Relaxed point defects in Zr4In2N (I41/amd)

Each is one defect in a periodic cell, named by the atoms that it adds and removes. Nearby atoms may have rearranged, and its site needn't be the most stable one. Unless it was free, the lattice is the bulk crystal's, which may come from another functional.

One N vacancy (In20N9Zr40), relaxed in r2SCAN:
69
Lattice="8.8227 -4.4114 0 -4.4114 -8.8227 0 11.0284 -19.8512 -14.0658" pbc="T T T"
Zr 15.442 -29.779 -12.97
Zr 11.041 -25.367 -12.883
Zr 15.445 -25.355 -12.88
Zr 11.026 -20.962 -12.88
Zr 15.43 -20.957 -12.884
In 8.816 -27.568 -12.823
In 13.242 -27.576 -12.821
In 8.814 -23.165 -12.822
In 13.234 -23.161 -12.82
In 17.654 -23.156 -12.826
Zr 6.618 -23.214 -10.603
Zr 11.014 -23.161 -10.592
N 6.615 -20.975 -10.554
N 11.03 -20.935 -10.553
Zr 6.632 -18.748 -10.594
Zr 11.028 -18.695 -10.604
Zr 15.44 -18.749 -10.594
Zr 8.771 -25.367 -10.49
N 11.01 -25.365 -10.547
Zr 13.235 -25.38 -10.508
Zr 8.823 -20.955 -10.507
N 15.459 -20.955 -10.549
Zr 13.233 -20.942 -10.507
Zr 8.875 -16.546 -10.492
In 8.819 -23.166 -8.274
In 4.412 -18.748 -8.28
In 8.826 -18.742 -8.277
In 13.23 -18.742 -8.276
In 8.826 -14.344 -8.276
Zr 11.025 -20.966 -8.217
Zr 6.618 -20.943 -8.218
Zr 6.607 -16.54 -8.221
Zr 6.625 -12.132 -8.219
Zr 11.028 -16.54 -8.129
Zr 8.823 -20.95 -5.854
Zr 4.412 -16.547 -5.857
Zr 8.815 -16.545 -5.859
Zr 4.423 -12.138 -5.855
Zr 8.823 -12.129 -5.858
In 6.614 -18.747 -5.804
In 2.207 -14.348 -5.797
In 6.618 -14.338 -5.804
In 11.03 -14.326 -5.793
In 6.618 -9.927 -5.8
Zr 6.616 -16.544 -3.558
Zr 2.206 -12.135 -3.573
Zr 6.62 -12.135 -3.558
Zr 2.204 -7.714 -3.559
Zr 6.618 -7.711 -3.56
N 4.411 -16.543 -3.515
Zr -0.007 -14.337 -3.473
Zr 4.42 -14.338 -3.472
Zr 8.818 -14.337 -3.471
N 0.003 -12.131 -3.521
N 4.409 -12.128 -3.516
N 8.824 -12.132 -3.516
Zr 4.418 -9.924 -3.461
Zr 8.821 -9.925 -3.472
N 4.411 -7.723 -3.512
Zr -0.007 -12.13 -1.18
Zr 4.415 -12.139 -1.178
In -2.207 -9.926 -1.229
In 2.195 -9.928 -1.239
In 6.629 -9.924 -1.236
Zr 0 -7.72 -1.173
Zr 4.411 -7.709 -1.173
Zr 8.823 -7.717 -1.173
In 2.205 -5.511 -1.228
In 6.617 -5.51 -1.231
